Relaxed crystal structures

Mg4TiGe3O12 (R-3), relaxed in r2SCAN:
{"group": "R-3", "cell": {"a": 9.95, "c": 13.764}, "sites": [["Mg", "6c", 0, 0, 0.3566], ["Mg", "18f", 0.4975, -0.0042, 0.358], ["Ti", "6c", 0, 0, 0.1472], ["Ge", "18f", 0.4974, -0.0028, 0.1524], ["O", "18f", 0.8372, 0.9821, 0.2458], ["O", "18f", 0.342, 0.9884, 0.2421], ["O", "18f", 0.8474, 0.4905, 0.2467], ["O", "18f", 0.3435, 0.4911, 0.2439]]}

Al3Cr4TiO12 (R-3), relaxed in r2SCAN:
{"group": "R-3", "cell": {"a": 9.834, "c": 13.389}, "sites": [["Cr", "6c", 0, 0, 0.3433], ["Cr", "18f", 0.4983, -0.0031, 0.3473], ["Ti", "6c", 0, 0, 0.1501], ["Al", "18f", 0.4972, -0.0066, 0.148], ["O", "18f", 0.834, 0.9884, 0.2495], ["O", "18f", 0.3461, 0.9949, 0.246], ["O", "18f", 0.8544, 0.5037, 0.2477], ["O", "18f", 0.3457, 0.4993, 0.2473]]}

Al3Cr4TiO12 (R3), relaxed in r2SCAN:
{"group": "R3", "cell": {"a": 9.798, "c": 13.474}, "sites": [["Ti", "3a", 0, 0, 0.1522], ["Ti", "3a", 0, 0, 0.3467], ["Cr", "3a", 0, 0, 0.6538], ["Cr", "3a", 0, 0, 0.8493], ["Cr", "9b", 0.4995, -0.002, 0.3477], ["Cr", "9b", 0.5018, 0.0024, 0.6529], ["Al", "9b", 0.5004, -0.0004, 0.15], ["Al", "9b", 0.5023, 0.0068, 0.8512], ["O", "9b", 0.8324, 0.9894, 0.2477], ["O", "9b", 0.1595, 0.0078, 0.7519], ["O", "9b", 0.3458, 0.9956, 0.2471], ["O", "9b", 0.6553, 0.0064, 0.7537], ["O", "9b", 0.8518, 0.5019, 0.2484], ["O", "9b", 0.1487, 0.4984, 0.7521], ["O", "9b", 0.3456, 0.4988, 0.2471], ["O", "9b", 0.6563, 0.5061, 0.7549]]}

Ni4TiGe3O12 (R-3), relaxed in r2SCAN:
{"group": "R-3", "cell": {"a": 9.91, "c": 13.68}, "sites": [["Ni", "6c", 0, 0, 0.352], ["Ni", "18f", 0.4972, -0.0035, 0.3539], ["Ti", "6c", 0, 0, 0.1466], ["Ge", "18f", 0.4972, -0.0025, 0.1513], ["O", "18f", 0.8379, 0.9858, 0.2457], ["O", "18f", 0.3422, 0.9902, 0.2426], ["O", "18f", 0.8485, 0.4927, 0.2467], ["O", "18f", 0.3444, 0.4934, 0.2439]]}

Ca4TiSn3O12 (R-3), relaxed in MS2:
{"group": "R-3", "cell": {"a": 10.949, "c": 15.224}, "sites": [["Ca", "6c", 0, 0, 0.3595], ["Ca", "18f", 0.4969, 0.0027, 0.3643], ["Ti", "6c", 0, 0, 0.1512], ["Sn", "18f", 0.4993, 0.0032, 0.1535], ["O", "18f", 0.8497, 0.9866, 0.241], ["O", "18f", 0.3416, 0.9842, 0.2434], ["O", "18f", 0.8333, 0.4701, 0.2419], ["O", "18f", 0.3465, 0.4807, 0.2442]]}

Ca4TiSn3O12 (R-3), relaxed in r2SCAN:
{"group": "R-3", "cell": {"a": 10.908, "c": 15.211}, "sites": [["Ca", "6c", 0, 0, 0.359], ["Ca", "18f", 0.4971, 0.0023, 0.3639], ["Ti", "6c", 0, 0, 0.151], ["Sn", "18f", 0.499, 0.0027, 0.1538], ["O", "18f", 0.8482, 0.9854, 0.2408], ["O", "18f", 0.341, 0.9834, 0.2427], ["O", "18f", 0.834, 0.4706, 0.2416], ["O", "18f", 0.346, 0.4804, 0.2437]]}

Ca4TiGe3O12 (R-3), relaxed in r2SCAN:
{"group": "R-3", "cell": {"a": 10.372, "c": 15.076}, "sites": [["Ca", "6c", 0, 0, 0.363], ["Ca", "18f", 0.4961, -0.0056, 0.3653], ["Ti", "6c", 0, 0, 0.1528], ["Ge", "18f", 0.4997, -0.0036, 0.1583], ["O", "18f", 0.8323, 0.9622, 0.2398], ["O", "18f", 0.3412, 0.9752, 0.2367], ["O", "18f", 0.8436, 0.4762, 0.2408], ["O", "18f", 0.3379, 0.476, 0.2378]]}

Ca4Hf3TiO12 (R-3), relaxed in r2SCAN:
{"group": "R-3", "cell": {"a": 10.951, "c": 15.184}, "sites": [["Ca", "6c", 0, 0, 0.3587], ["Ca", "18f", 0.501, 0.0043, 0.363], ["Ti", "6c", 0, 0, 0.1504], ["Hf", "18f", 0.4993, 0.0043, 0.1502], ["O", "18f", 0.8493, 0.9887, 0.2413], ["O", "18f", 0.3415, 0.9806, 0.244], ["O", "18f", 0.8325, 0.4701, 0.241], ["O", "18f", 0.3455, 0.4771, 0.2447]]}

Ca4Pt3TiO12 (R-3), relaxed in r2SCAN:
{"group": "R-3", "cell": {"a": 10.793, "c": 14.981}, "sites": [["Ca", "6c", 0, 0, 0.3637], ["Ca", "18f", 0.4889, -0.0024, 0.3634], ["Ti", "6c", 0, 0, 0.1572], ["Pt", "18f", 0.5004, 0.0021, 0.1615], ["O", "18f", 0.8459, 0.9806, 0.2398], ["O", "18f", 0.3399, 0.9924, 0.2365], ["O", "18f", 0.8372, 0.4751, 0.2417], ["O", "18f", 0.3418, 0.4848, 0.2411]]}

CaPtO3 (R-3), no spin, relaxed in r2SCAN:
{"group": "R-3", "cell": {"a": 5.434, "c": 14.948}, "sites": [["Ca", "6c", 0, 0, 0.3625], ["Pt", "6c", 0, 0, 0.1614], ["O", "18f", 0.0162, 0.3765, 0.4274]]}

Ca4TiSn3O12 (P-1), relaxed in r2SCAN:
{"group": "P-1", "cell": {"a": 5.472, "b": 5.628, "c": 7.833, "alpha": 89.84, "beta": 89.97, "gamma": 89.93}, "sites": [["Ca", "2i", 0.9856, 0.0537, 0.2441], ["Ca", "2i", 0.4882, 0.4509, 0.7572], ["Ti", "1c", 0, 0.5, 0], ["Sn", "1d", 0.5, 0, 0], ["Sn", "1g", 0, 0.5, 0.5], ["Sn", "1f", 0.5, 0, 0.5], ["O", "2i", 0.0926, 0.4692, 0.2428], ["O", "2i", 0.6015, 0.0354, 0.7507], ["O", "2i", 0.7112, 0.2987, 0.0467], ["O", "2i", 0.3038, 0.6994, 0.5561], ["O", "2i", 0.1989, 0.2134, 0.9519], ["O", "2i", 0.8044, 0.801, 0.4462]]}

Ca4TiSn3O12 (R3c), relaxed in r2SCAN:
{"group": "R3c", "cell": {"a": 11.128, "c": 13.763}, "sites": [["Ca", "6a", 0, 0, 0], ["Ca", "18b", 0.0016, 0.499, 0.0075], ["Ti", "6a", 0, 0, 0.2702], ["Sn", "18b", 0, 0.4993, 0.774], ["O", "18b", 0.0399, 0.3673, 0.1996], ["O", "18b", 0.0415, 0.1657, 0.7003], ["O", "18b", 0.1325, 0.4587, 0.6996], ["O", "18b", 0.1592, 0.0374, 0.3632]]}
